Relaxed structures from a DFT study of Pb on Si's site at the Frank partial of interstitial type in Si (Fd-3m)

They can include metastable forms and reference structures, such as a clean host or a free molecule. Learned potentials proposed many of the starting structures, and made any amorphous part.

The defect in the dipole's cell (PbSi623), relaxed in r2SCAN:
624
Lattice="20.0514 -20.3168 -0.0005 20.2121 20.3168 -0.0013 0 0 15.3992" pbc="T T T"
Si 25.358 -12.394 0.02
Si 18.646 -9.761 0.017
Si 14.125 -9.151 0.001
Si 20.893 -9.017 0.039
Si 14.136 -6.763 0.041
Si 25.556 6.787 0.04
Si 18.795 9.022 0.039
Si 25.576 9.182 0.001
Si 21.043 9.773 0.017
Si 14.335 12.4 0.021
Si 25.372 -10.052 0.059
Si 27.656 -9.524 0.103
Si 27.653 -7.143 0.119
Si 20.912 -6.669 0.079
Si 29.919 -6.569 0.133
Si 23.189 -5.99 0.1
Si 16.369 -5.895 0.066
Si 23.223 -3.62 0.14
Si 16.381 -3.516 0.117
Si 11.797 -2.812 0.119
Si 18.659 -2.737 0.129
Pb 27.954 2.741 0.109
Si 21.032 2.751 0.128
Si 23.309 3.535 0.117
Si 16.446 3.604 0.14
Si 23.321 5.915 0.066
Si 16.491 5.98 0.1
Si 9.776 6.56 0.132
Si 18.77 6.67 0.078
Si 12.04 7.141 0.119
Si 12.037 9.522 0.103
Si 14.32 10.056 0.059
Si 29.941 -4.176 0.178
Si 25.503 -2.93 0.168
Si 18.708 -0.365 0.192
Si 20.983 0.378 0.193
Si 14.161 2.894 0.167
Si 9.757 4.163 0.176
Si 25.477 -0.523 0.287
Si 14.172 0.473 0.279
Si 11.912 -0.296 0.424
Si 27.766 0.038 0.462
Si 8.3 -1.339 1.471
Si 31.378 1.359 1.47
Si 6.012 -1.135 1.596
Si 33.668 1.151 1.601
Si 19.748 -19.146 1.749
Si 35.844 -1.943 1.738
Si 33.735 -1.111 1.655
Si 5.954 1.126 1.654
Si 3.845 1.956 1.737
Si 37.814 1.981 1.731
Si 22.087 18.351 1.73
Si 19.941 19.16 1.748
Si 17.569 -15.994 1.835
Si 6.383 -4.766 1.839
Si 8.502 -3.634 1.838
Si 31.24 3.663 1.849
Si 22.128 16.01 1.833
Si 24.12 -16.061 1.868
Si 19.762 -15.203 1.853
Si 26.443 -13.253 1.944
Si 13.091 -13.201 1.867
Si 19.756 -12.873 1.896
Si 15.272 -12.227 1.887
Si 21.99 -12.147 1.919
Si 15.275 -9.87 1.924
Si 10.808 -9.57 1.89
Si 17.503 -9.017 1.946
Si 10.853 -7.192 1.887
Si 33.33 -4.732 1.898
Si 35.624 -4.244 1.869
Si 6.363 4.739 1.897
Si 33.348 4.79 1.853
Si 28.841 7.217 1.887
Si 22.19 9.034 1.945
Si 28.882 9.596 1.89
Si 24.418 9.893 1.923
Si 17.703 12.156 1.919
Si 24.427 12.25 1.885
Si 19.936 12.886 1.896
Si 26.611 13.225 1.864
Si 13.251 13.258 1.945
Si 19.934 15.217 1.853
Si 28.739 -10.443 2.032
Si 22.008 -9.812 1.961
Si 24.283 -9.189 1.986
Si 31.001 -7.5 2.043
Si 24.302 -6.828 2.023
Si 17.516 -6.656 1.988
Si 26.583 -6.215 2.05
Si 12.975 -6.03 1.97
Si 19.778 -5.884 2.008
Si 12.964 -3.594 2.034
Si 15.225 -2.736 2.05
Si 19.876 3.53 2.049
Si 19.91 5.894 2.007
Si 26.702 6.073 1.988
Si 13.106 6.207 2.047
Si 22.172 6.672 1.988
Si 15.385 6.827 2.021
Si 8.694 7.495 2.042
Si 15.407 9.191 1.985
Si 17.682 9.82 1.96
Si 10.955 10.439 2.032
Si 26.615 -3.812 2.088
Si 19.808 -3.52 2.05
Si 22.095 -2.792 2.07
Si 22.118 -0.413 2.128
Si 17.567 0.422 2.125
Si 17.589 2.798 2.067
Si 24.425 2.75 2.076
Si 10.79 3.155 2.135
Si 13.068 3.8 2.082
Si 28.904 -3.206 2.158
Si 15.301 -0.341 2.177
Si 24.384 0.347 2.186
Si 26.634 3.662 2.18
Si 10.876 0.718 2.423
Si 28.828 -0.797 2.476
Si 8.826 -0.069 3.333
Si 30.868 0.074 3.33
Si 5.035 -1.925 3.543
Si 34.654 1.942 3.545
Si 32.541 -1.588 3.577
Si 2.881 -1.157 3.645
Si 36.808 1.172 3.645
Si 7.154 1.596 3.574
Si 20.761 -18.342 3.678
Si 36.844 -1.141 3.662
Si 2.846 1.156 3.662
Si 18.929 18.356 3.678
Si 20.836 -16.001 3.773
Si 23.052 -15.263 3.796
Si 16.488 -15.225 3.771
Si 23.08 -12.95 3.841
Si 16.437 -12.904 3.808
Si 18.648 -12.098 3.826
Si 11.955 -10.23 3.815
Si 9.705 -6.538 3.802
Si 5.179 -4.214 3.754
Si 9.725 -4.149 3.787
Si 32.247 -3.875 3.82
Si 7.446 3.88 3.818
Si 29.968 4.173 3.775
Si 34.538 4.233 3.765
Si 29.991 6.563 3.8
Si 32.127 7.723 3.793
Si 27.736 10.256 3.816
Si 21.047 12.114 3.825
Si 27.781 12.619 3.794
Si 23.259 12.924 3.806
Si 16.613 12.96 3.841
Si 23.223 15.245 3.764
Si 16.643 15.274 3.797
Si 18.858 16.014 3.773
Si 25.359 -12.395 3.87
Si 25.372 -10.052 3.909
Si 18.65 -9.758 3.868
Si 14.116 -9.164 3.852
Si 20.898 -9.01 3.889
Si 14.131 -6.772 3.891
Si 20.92 -6.66 3.929
Si 16.366 -5.899 3.917
Si 23.319 5.916 3.919
Si 16.491 5.98 3.95
Si 18.769 6.671 3.928
Si 25.549 6.814 3.902
Si 18.794 9.022 3.888
Si 25.569 9.2 3.86
Si 21.042 9.774 3.867
Si 14.32 10.057 3.908
Si 14.335 12.4 3.871
Si 27.656 -9.526 3.954
Si 27.653 -7.145 3.972
Si 29.921 -6.578 3.99
Si 23.199 -5.974 3.951
Si 29.941 -4.19 4.044
Si 23.24 -3.598 3.992
Si 16.378 -3.519 3.968
Si 25.526 -2.893 4.02
Si 11.797 -2.812 3.969
Si 18.655 -2.74 3.979
Si 18.703 -0.368 4.043
Si 20.977 0.377 4.045
Si 21.01 2.75 3.989
Si 27.89 2.831 4.004
Si 14.161 2.894 4.017
Si 23.278 3.532 3.985
Si 16.445 3.604 3.989
Si 9.757 4.163 4.026
Si 9.776 6.56 3.982
Si 12.04 7.141 3.969
Si 12.037 9.522 3.954
Si 25.515 -0.471 4.134
Si 14.171 0.472 4.129
Si 11.912 -0.296 4.274
Si 27.776 0.295 4.282
Si 8.3 -1.338 5.321
Si 31.387 1.349 5.321
Si 6.013 -1.135 5.445
Si 33.676 1.149 5.447
Si 33.738 -1.113 5.507
Si 5.954 1.126 5.504
Si 19.749 -19.146 5.599
Si 35.847 -1.944 5.589
Si 3.845 1.956 5.587
Si 37.815 1.981 5.581
Si 22.087 18.353 5.58
Si 19.94 19.16 5.598
Si 24.123 -16.061 5.717
Si 17.575 -15.994 5.689
Si 19.767 -15.202 5.705
Si 13.083 -13.207 5.714
Si 19.759 -12.871 5.747
Si 15.267 -12.231 5.735
Si 10.807 -9.573 5.739
Si 10.853 -7.194 5.736
Si 6.383 -4.764 5.689
Si 33.331 -4.732 5.748
Si 35.625 -4.244 5.719
Si 8.501 -3.633 5.688
Si 31.19 3.65 5.677
Si 6.365 4.739 5.746
Si 33.311 4.783 5.684
Si 28.838 7.215 5.733
Si 28.884 9.595 5.738
Si 24.423 12.258 5.738
Si 19.935 12.887 5.745
Si 26.609 13.228 5.714
Si 19.934 15.218 5.702
Si 22.127 16.012 5.682
Si 26.443 -13.253 5.794
Si 21.992 -12.144 5.769
Si 15.273 -9.873 5.773
Si 22.011 -9.809 5.811
Si 24.286 -9.183 5.836
Si 17.501 -9.018 5.795
Si 17.517 -6.656 5.837
Si 12.974 -6.032 5.819
Si 26.715 6.052 5.818
Si 22.17 6.673 5.839
Si 22.188 9.036 5.796
Si 15.407 9.191 5.835
Si 17.681 9.821 5.81
Si 24.412 9.904 5.778
Si 17.702 12.156 5.768
Si 13.252 13.258 5.796
Si 28.74 -10.443 5.882
Si 31.003 -7.503 5.898
Si 24.307 -6.82 5.872
Si 26.587 -6.204 5.899
Si 19.779 -5.882 5.857
Si 26.623 -3.796 5.935
Si 12.964 -3.595 5.884
Si 19.81 -3.519 5.9
Si 22.098 -2.788 5.919
Si 15.224 -2.737 5.9
Si 24.462 2.749 5.901
Si 17.581 2.798 5.921
Si 19.864 3.531 5.906
Si 26.727 3.611 5.903
Si 13.066 3.799 5.931
Si 19.908 5.895 5.858
Si 13.105 6.206 5.897
Si 15.384 6.827 5.871
Si 8.695 7.495 5.892
Si 10.956 10.437 5.885
Si 28.902 -3.155 5.989
Si 22.121 -0.411 5.976
Si 15.299 -0.342 6.027
Si 17.564 0.421 5.975
Si 24.387 0.352 6.03
Si 10.789 3.155 5.985
Si 28.814 -0.712 6.282
Si 10.876 0.718 6.273
Si 8.825 -0.069 7.183
Si 30.864 0.082 7.186
Si 5.035 -1.923 7.393
Si 32.536 -1.584 7.426
Si 7.154 1.596 7.424
Si 34.653 1.941 7.394
Si 20.761 -18.342 7.528
Si 2.881 -1.157 7.496
Si 36.844 -1.141 7.513
Si 2.846 1.155 7.512
Si 36.808 1.172 7.495
Si 18.93 18.357 7.528
Si 20.844 -16.001 7.622
Si 23.057 -15.262 7.645
Si 16.472 -15.227 7.613
Si 5.179 -4.212 7.604
Si 9.724 -4.149 7.636
Si 29.968 4.168 7.628
Si 34.514 4.232 7.6
Si 29.987 6.559 7.647
Si 32.123 7.72 7.641
Si 27.78 12.618 7.642
Si 16.643 15.274 7.647
Si 23.221 15.251 7.614
Si 18.858 16.014 7.623
Si 16.435 -12.905 7.655
Si 23.082 -12.949 7.69
Si 25.361 -12.392 7.72
Si 18.647 -12.098 7.674
Si 11.954 -10.232 7.664
Si 18.65 -9.758 7.717
Si 14.115 -9.165 7.701
Si 20.898 -9.009 7.738
Si 14.131 -6.773 7.741
Si 9.704 -6.539 7.65
Si 32.248 -3.871 7.669
Si 7.446 3.88 7.668
Si 25.557 6.795 7.738
Si 18.792 9.023 7.738
Si 25.574 9.188 7.7
Si 21.039 9.776 7.716
Si 27.736 10.254 7.662
Si 21.045 12.116 7.674
Si 14.336 12.4 7.721
Si 23.254 12.932 7.656
Si 16.614 12.96 7.691
Si 25.374 -10.049 7.758
Si 27.658 -9.521 7.803
Si 27.654 -7.139 7.82
Si 20.921 -6.658 7.778
Si 29.918 -6.559 7.833
Si 23.2 -5.971 7.8
Si 16.366 -5.899 7.766
Si 23.242 -3.595 7.841
Si 16.379 -3.519 7.817
Si 11.796 -2.812 7.818
Si 18.657 -2.739 7.828
Si 21.027 2.751 7.828
Si 27.895 2.828 7.817
Si 23.306 3.532 7.817
Si 16.437 3.605 7.839
Si 23.323 5.914 7.765
Si 16.488 5.981 7.799
Si 9.776 6.559 7.832
Si 18.766 6.672 7.778
Si 12.04 7.139 7.819
Si 12.038 9.519 7.804
Si 14.321 10.056 7.759
Si 29.937 -4.16 7.879
Si 25.529 -2.886 7.869
Si 18.705 -0.366 7.892
Si 20.98 0.378 7.893
Si 14.155 2.893 7.867
Si 9.757 4.163 7.876
Si 25.518 -0.463 7.981
Si 14.17 0.472 7.979
Si 11.91 -0.296 8.124
Si 27.777 0.307 8.131
Si 8.299 -1.338 9.171
Si 31.389 1.355 9.174
Si 6.012 -1.135 9.296
Si 33.677 1.15 9.299
Si 19.748 -19.146 9.448
Si 35.843 -1.943 9.438
Si 33.734 -1.112 9.357
Si 5.954 1.126 9.354
Si 3.845 1.957 9.438
Si 37.814 1.981 9.43
Si 22.088 18.353 9.431
Si 19.941 19.161 9.449
Si 17.577 -15.994 9.526
Si 19.769 -15.202 9.548
Si 6.383 -4.763 9.538
Si 8.501 -3.633 9.537
Si 31.192 3.655 9.531
Si 33.314 4.786 9.534
Si 22.127 16.012 9.535
Si 24.122 -16.061 9.568
Si 26.443 -13.253 9.644
Si 13.085 -13.205 9.562
Si 19.76 -12.871 9.594
Si 15.268 -12.229 9.584
Si 21.993 -12.143 9.617
Si 15.273 -9.872 9.622
Si 10.807 -9.572 9.587
Si 17.502 -9.017 9.644
Si 10.853 -7.193 9.584
Si 33.331 -4.731 9.597
Si 35.625 -4.244 9.568
Si 6.365 4.739 9.597
Si 28.838 7.217 9.581
Si 22.187 9.036 9.643
Si 28.884 9.596 9.585
Si 24.411 9.905 9.615
Si 17.703 12.156 9.619
Si 24.423 12.259 9.581
Si 19.936 12.887 9.597
Si 26.609 13.229 9.561
Si 13.251 13.259 9.645
Si 19.934 15.218 9.553
Si 28.74 -10.443 9.731
Si 22.012 -9.808 9.66
Si 24.287 -9.182 9.685
Si 31.002 -7.5 9.738
Si 24.307 -6.819 9.721
Si 17.517 -6.656 9.687
Si 26.588 -6.203 9.747
Si 12.975 -6.031 9.668
Si 19.779 -5.882 9.707
Si 12.964 -3.595 9.733
Si 19.81 -3.518 9.749
Si 15.224 -2.737 9.749
Si 24.463 2.75 9.747
Si 19.864 3.531 9.742
Si 26.727 3.612 9.71
Si 19.907 5.895 9.705
Si 26.715 6.054 9.665
Si 13.105 6.206 9.748
Si 22.169 6.673 9.684
Si 15.384 6.828 9.722
Si 8.695 7.495 9.741
Si 15.407 9.191 9.686
Si 17.681 9.821 9.661
Si 10.955 10.439 9.73
Si 26.624 -3.795 9.783
Si 28.903 -3.152 9.838
Si 22.099 -2.788 9.768
Si 22.121 -0.411 9.824
Si 17.565 0.421 9.824
Si 17.581 2.798 9.764
Si 10.789 3.155 9.836
Si 13.066 3.799 9.783
Si 15.299 -0.342 9.876
Si 24.386 0.353 9.877
Si 28.813 -0.708 10.133
Si 10.876 0.718 10.123
Si 8.825 -0.069 11.034
Si 30.863 0.088 11.039
Si 5.035 -1.925 11.243
Si 34.655 1.942 11.246
Si 32.532 -1.583 11.277
Si 2.881 -1.156 11.346
Si 36.809 1.172 11.345
Si 7.154 1.596 11.274
Si 20.76 -18.342 11.378
Si 36.843 -1.142 11.362
Si 2.846 1.156 11.362
Si 34.544 4.236 11.433
Si 18.929 18.356 11.378
Si 20.837 -16 11.472
Si 23.052 -15.263 11.495
Si 16.492 -15.223 11.454
Si 16.439 -12.902 11.502
Si 23.08 -12.95 11.54
Si 18.65 -12.096 11.522
Si 11.955 -10.227 11.513
Si 9.704 -6.537 11.499
Si 5.179 -4.214 11.454
Si 9.725 -4.148 11.485
Si 32.249 -3.872 11.518
Si 7.446 3.881 11.519
Si 29.971 4.177 11.479
Si 29.991 6.567 11.494
Si 32.127 7.726 11.489
Si 25.568 9.203 11.539
Si 27.735 10.259 11.508
Si 21.047 12.114 11.524
Si 27.781 12.621 11.49
Si 23.259 12.924 11.506
Si 16.613 12.961 11.541
Si 23.223 15.245 11.465
Si 16.642 15.274 11.496
Si 18.858 16.014 11.473
Si 25.359 -12.394 11.569
Si 25.372 -10.052 11.607
Si 18.651 -9.756 11.565
Si 14.116 -9.162 11.55
Si 20.899 -9.009 11.587
Si 14.132 -6.771 11.59
Si 20.921 -6.659 11.628
Si 23.2 -5.973 11.649
Si 16.366 -5.899 11.615
Si 27.89 2.833 11.628
Si 23.319 5.916 11.611
Si 16.491 5.98 11.649
Si 18.769 6.671 11.628
Si 25.546 6.818 11.572
Si 18.794 9.022 11.588
Si 21.042 9.774 11.566
Si 14.32 10.057 11.609
Si 14.335 12.4 11.571
Si 27.657 -9.524 11.652
Si 27.653 -7.143 11.667
Si 29.919 -6.571 11.675
Si 29.941 -4.181 11.715
Si 23.242 -3.597 11.69
Si 16.378 -3.519 11.666
Si 25.529 -2.891 11.718
Si 11.797 -2.812 11.668
Si 18.656 -2.739 11.677
Si 18.705 -0.367 11.741
Si 20.98 0.377 11.741
Si 21.011 2.75 11.667
Si 14.161 2.894 11.717
Si 23.279 3.532 11.65
Si 16.445 3.604 11.689
Si 9.757 4.163 11.726
Si 9.776 6.56 11.681
Si 12.04 7.141 11.669
Si 12.037 9.523 11.652
Si 25.514 -0.469 11.827
Si 14.172 0.472 11.829
Si 11.912 -0.296 11.974
Si 27.77 0.3 11.983
Si 8.299 -1.339 13.021
Si 31.387 1.362 13.028
Si 6.012 -1.135 13.146
Si 33.675 1.151 13.15
Si 33.734 -1.112 13.207
Si 5.954 1.126 13.204
Si 19.747 -19.146 13.299
Si 35.843 -1.943 13.288
Si 3.845 1.957 13.287
Si 37.813 1.981 13.281
Si 31.257 3.674 13.345
Si 22.087 18.351 13.28
Si 19.941 19.16 13.298
Si 24.12 -16.061 13.418
Si 17.569 -15.994 13.381
Si 19.762 -15.203 13.401
Si 13.095 -13.194 13.407
Si 19.757 -12.872 13.445
Si 15.275 -12.224 13.432
Si 10.808 -9.569 13.437
Si 10.853 -7.191 13.434
Si 6.383 -4.766 13.389
Si 33.33 -4.731 13.448
Si 35.624 -4.244 13.418
Si 8.502 -3.634 13.388
Si 26.635 3.675 13.428
Si 6.363 4.739 13.447
Si 33.358 4.799 13.362
Si 28.84 7.224 13.426
Si 28.881 9.601 13.432
Si 24.427 12.25 13.435
Si 19.936 12.886 13.446
Si 26.611 13.225 13.413
Si 19.934 15.217 13.403
Si 22.128 16.011 13.384
Si 26.443 -13.253 13.493
Si 21.991 -12.146 13.467
Si 15.277 -9.868 13.471
Si 22.009 -9.811 13.509
Si 24.284 -9.187 13.534
Si 17.504 -9.016 13.494
Si 17.517 -6.655 13.536
Si 12.975 -6.029 13.518
Si 26.7 6.085 13.492
Si 22.172 6.672 13.535
Si 22.191 9.034 13.494
Si 15.407 9.191 13.535
Si 17.682 9.82 13.51
Si 24.418 9.893 13.472
Si 17.703 12.156 13.468
Si 13.25 13.259 13.495
Si 28.739 -10.443 13.581
Si 31.001 -7.499 13.59
Si 24.304 -6.825 13.571
Si 26.585 -6.21 13.596
Si 19.779 -5.883 13.556
Si 26.624 -3.804 13.631
Si 12.965 -3.593 13.583
Si 19.809 -3.519 13.598
Si 22.096 -2.791 13.617
Si 15.225 -2.736 13.599
Si 17.589 2.799 13.617
Si 24.428 2.752 13.573
Si 19.876 3.53 13.598
Si 13.068 3.8 13.632
Si 19.91 5.894 13.556
Si 13.106 6.207 13.597
Si 15.385 6.827 13.571
Si 8.694 7.495 13.591
Si 10.955 10.44 13.581
Si 28.916 -3.189 13.671
Si 22.122 -0.412 13.675
Si 15.301 -0.341 13.726
Si 24.391 0.347 13.725
Si 17.567 0.422 13.674
Si 10.79 3.155 13.685
Si 28.829 -0.772 13.958
Si 10.876 0.718 13.973
Si 8.826 -0.07 14.883
Si 30.853 0.083 14.884
Si 5.035 -1.925 15.092
Si 32.531 -1.581 15.126
Si 7.154 1.595 15.123
Si 34.651 1.942 15.098
Si 20.76 -18.342 15.228
Si 2.881 -1.157 15.195
Si 36.843 -1.141 15.211
Si 2.846 1.155 15.211
Si 36.806 1.172 15.196
Si 18.929 18.356 15.227
Si 20.836 -16.001 15.322
Si 23.051 -15.263 15.345
Si 16.477 -15.227 15.313
Si 5.179 -4.214 15.304
Si 9.725 -4.149 15.336
Si 34.523 4.233 15.3
Si 30.162 4.289 15.31
Si 30.026 6.632 15.344
Si 32.154 7.758 15.34
Si 27.782 12.616 15.343
Si 23.223 15.245 15.314
Si 16.642 15.274 15.346
Si 18.858 16.014 15.323
Si 16.434 -12.906 15.355
Si 23.08 -12.95 15.39
Si 18.646 -12.101 15.374
Si 11.967 -10.206 15.364
Si 9.704 -6.539 15.35
Si 32.249 -3.871 15.37
Si 7.445 3.88 15.368
Si 27.737 10.251 15.363
Si 21.048 12.114 15.374
Si 23.259 12.924 15.356
Si 16.613 12.96 15.39
